Relaxed structures: Fm-3m LaS(100) on P63/mmc MgMoN2(10-12)

4 cells of LaS(100) on 2 of MgMoN2(10-12), with [001] along [1-210]; the film is strained by −0.7% and −0.9% in the plane and +0.4% along its normal. The learned potential PET-MAD placed the film on the substrate, for up to three pairs of terminations. DFT then relaxed up to 6 Å on each side of the interface, with the rest of the substrate held and the rest of the film rigid, and the same atoms of each slab alone.

The interface (16 La, 40 Mg, 40 Mo, 80 N and 16 S atoms), relaxed in r2SCAN+rVV10:
192
Lattice="5.8126 0 0 0 11.6483 0 0 0 48" pbc="T T F"
N 1.452 8.853 7.001
N 4.358 8.853 7.001
N 0 0.19 7.979
N 2.906 0.19 7.979
Mo 1.456 10.308 7.991
Mo 4.362 10.308 7.991
Mg 0 7.703 8.065
Mg 2.906 7.703 8.065
Mg 1.454 1.771 8.151
Mg 4.36 1.771 8.151
N 0.001 3.385 8.344
N 2.908 3.385 8.344
Mo 1.46 4.795 8.764
Mo 4.366 4.795 8.764
N 0 9.605 9.316
N 2.907 9.605 9.316
N 1.455 6.783 9.47
N 4.362 6.783 9.47
Mo 0.002 11.52 10.21
Mo 2.908 11.52 10.21
N 1.455 1.378 10.341
N 4.362 1.378 10.341
Mg 0.003 2.894 10.507
Mg 2.909 2.894 10.507
Mg 1.454 8.72 10.526
Mg 4.361 8.72 10.526
N 1.455 4.501 10.696
N 4.361 4.501 10.696
Mo 0.002 6.049 10.868
Mo 2.908 6.049 10.868
N 1.453 10.711 11.492
N 4.359 10.711 11.492
N 0.001 7.923 11.849
N 2.908 7.923 11.849
Mo 1.453 0.941 12.408
Mo 4.359 0.941 12.408
N 0 2.469 12.597
N 2.906 2.469 12.597
Mg 1.453 4.035 12.777
Mg 4.359 4.035 12.777
Mg 0 9.859 12.777
Mg 2.906 9.859 12.777
N 0 5.6 12.958
N 2.906 5.6 12.958
Mo 1.453 7.128 13.156
Mo 4.359 7.128 13.156
N 0 0.138 13.714
N 2.906 0.138 13.714
N 1.453 9.018 14.11
N 4.359 9.018 14.11
Mo 0 2.029 14.669
Mo 2.906 2.029 14.669
N 1.453 3.557 14.867
N 4.359 3.557 14.867
Mg 0 5.122 15.047
Mg 2.906 5.122 15.047
Mg 1.453 10.946 15.047
Mg 4.359 10.946 15.047
N 1.453 6.688 15.227
N 4.359 6.688 15.227
Mo 0 8.216 15.425
Mo 2.906 8.216 15.425
N 1.453 1.226 15.984
N 4.359 1.226 15.984
N 0 10.106 16.38
N 2.906 10.106 16.38
Mo 1.453 3.116 16.939
Mo 4.359 3.116 16.939
N 0 4.644 17.137
N 2.906 4.644 17.137
Mg 0 0.386 17.317
Mg 2.906 0.386 17.317
Mg 1.453 6.21 17.317
Mg 4.359 6.21 17.317
N 0 7.775 17.497
N 2.906 7.775 17.497
Mo 1.453 9.303 17.695
Mo 4.359 9.303 17.695
N 0 2.314 18.254
N 2.906 2.314 18.254
N 1.453 11.194 18.65
N 4.359 11.194 18.65
Mo 0 4.204 19.208
Mo 2.906 4.204 19.208
N 1.453 5.732 19.407
N 4.359 5.732 19.407
Mg 1.453 1.473 19.587
Mg 4.359 1.473 19.587
Mg 0 7.298 19.587
Mg 2.906 7.298 19.587
N 1.453 8.863 19.767
N 4.359 8.863 19.767
Mo 0 10.391 19.965
Mo 2.906 10.391 19.965
N 1.453 3.401 20.523
N 4.359 3.401 20.523
N 0 0.633 20.92
N 2.906 0.633 20.92
Mo 1.453 5.292 21.478
Mo 4.359 5.292 21.478
N 0 6.82 21.676
N 2.906 6.82 21.676
Mg 0 2.561 21.857
Mg 2.906 2.561 21.857
Mg 1.453 8.385 21.857
Mg 4.359 8.385 21.857
N 0 9.951 22.037
N 2.906 9.951 22.037
Mo 1.453 11.479 22.235
Mo 4.359 11.479 22.235
N 0 4.489 22.793
N 2.906 4.489 22.793
N 1.453 1.721 23.189
N 4.359 1.721 23.189
Mo 0 6.38 23.748
Mo 2.906 6.38 23.748
N 1.453 7.908 23.946
N 4.359 7.908 23.946
Mg 1.453 3.649 24.126
Mg 4.359 3.649 24.126
Mg 0 9.473 24.126
Mg 2.906 9.473 24.126
N 1.453 11.04 24.309
N 4.359 11.037 24.307
Mo 2.907 0.915 24.504
Mo 5.811 0.915 24.504
N 1.453 5.584 25.056
N 4.359 5.587 25.06
N 2.915 2.799 25.446
N 5.804 2.799 25.446
Mo 1.453 7.466 26.029
Mo 4.359 7.47 26.02
N 0.01 9.01 26.231
N 2.896 9.01 26.232
Mg 0.013 4.76 26.388
Mg 2.893 4.759 26.388
Mg 1.453 10.59 26.425
Mg 4.359 10.597 26.404
N 2.907 0.473 26.589
N 5.811 0.473 26.589
Mo 1.453 2.005 26.746
Mo 4.359 2.002 26.774
N 0.005 6.705 27.353
N 2.9 6.705 27.353
N 1.453 3.909 27.654
N 4.359 3.906 27.66
Mo 2.941 8.641 28.208
Mo 5.778 8.641 28.207
Mg 4.359 5.787 28.584
N 4.359 10.084 28.561
Mg 0.021 0.075 28.68
Mg 2.884 0.075 28.68
N 1.453 10.116 28.733
N 1.453 1.661 28.849
Mg 1.452 5.973 28.905
Mo 0.037 3.202 28.958
Mo 2.868 3.202 28.958
N 4.359 1.633 29.098
N 2.947 4.901 29.971
N 5.769 4.9 29.971
La 1.449 9.486 31.259
La 4.356 6.259 31.48
La 4.355 0.951 31.616
La 1.451 3.92 31.699
S 1.448 0.715 32.01
S 4.355 9.535 31.976
S 1.45 6.826 32.239
S 4.356 3.563 32.437
S 4.353 0.751 34.855
S 1.448 3.683 34.935
S 4.354 6.593 34.894
S 1.447 9.526 34.897
La 4.353 9.496 34.935
La 1.447 0.77 34.978
La 1.447 6.611 35.027
La 4.354 3.678 35.13
S 1.445 0.774 37.921
La 4.354 0.774 37.93
La 1.448 3.686 37.93
S 4.351 3.686 37.921
S 1.445 6.598 37.921
La 4.354 6.598 37.93
La 1.448 9.51 37.93
S 4.351 9.51 37.921
La 1.444 0.774 40.736
La 4.351 3.687 40.736
La 1.444 6.599 40.736
La 4.351 9.511 40.736
S 4.351 0.775 40.989
S 1.445 3.687 40.989
S 4.351 6.599 40.989
S 1.445 9.511 40.989

The strained slab of Fm-3m LaS(100) alone (16 La and 16 S atoms), relaxed in r2SCAN+rVV10:
32
Lattice="5.8126 0 0 0 11.6483 0 0 0 22.4" pbc="T T F"
S 1.443 0.799 6.692
S 4.349 3.711 6.692
S 1.443 6.623 6.692
S 4.349 9.535 6.692
La 4.349 0.799 6.946
La 1.443 3.711 6.946
La 4.349 6.623 6.946
La 1.443 9.535 6.946
La 1.443 0.798 9.73
La 4.349 3.711 9.73
La 1.443 6.622 9.73
La 4.349 9.534 9.73
S 4.35 0.799 9.754
S 1.444 3.71 9.754
S 4.35 6.623 9.754
S 1.444 9.534 9.754
S 1.442 0.797 12.656
La 4.351 0.797 12.665
La 1.444 3.709 12.665
S 4.348 3.709 12.656
S 1.442 6.621 12.656
La 4.351 6.621 12.665
La 1.444 9.534 12.665
S 4.348 9.533 12.656
La 1.441 0.798 15.47
La 4.348 3.71 15.47
La 1.441 6.622 15.47
La 4.348 9.534 15.47
S 4.348 0.798 15.723
S 1.442 3.71 15.723
S 4.348 6.622 15.723
S 1.442 9.534 15.723
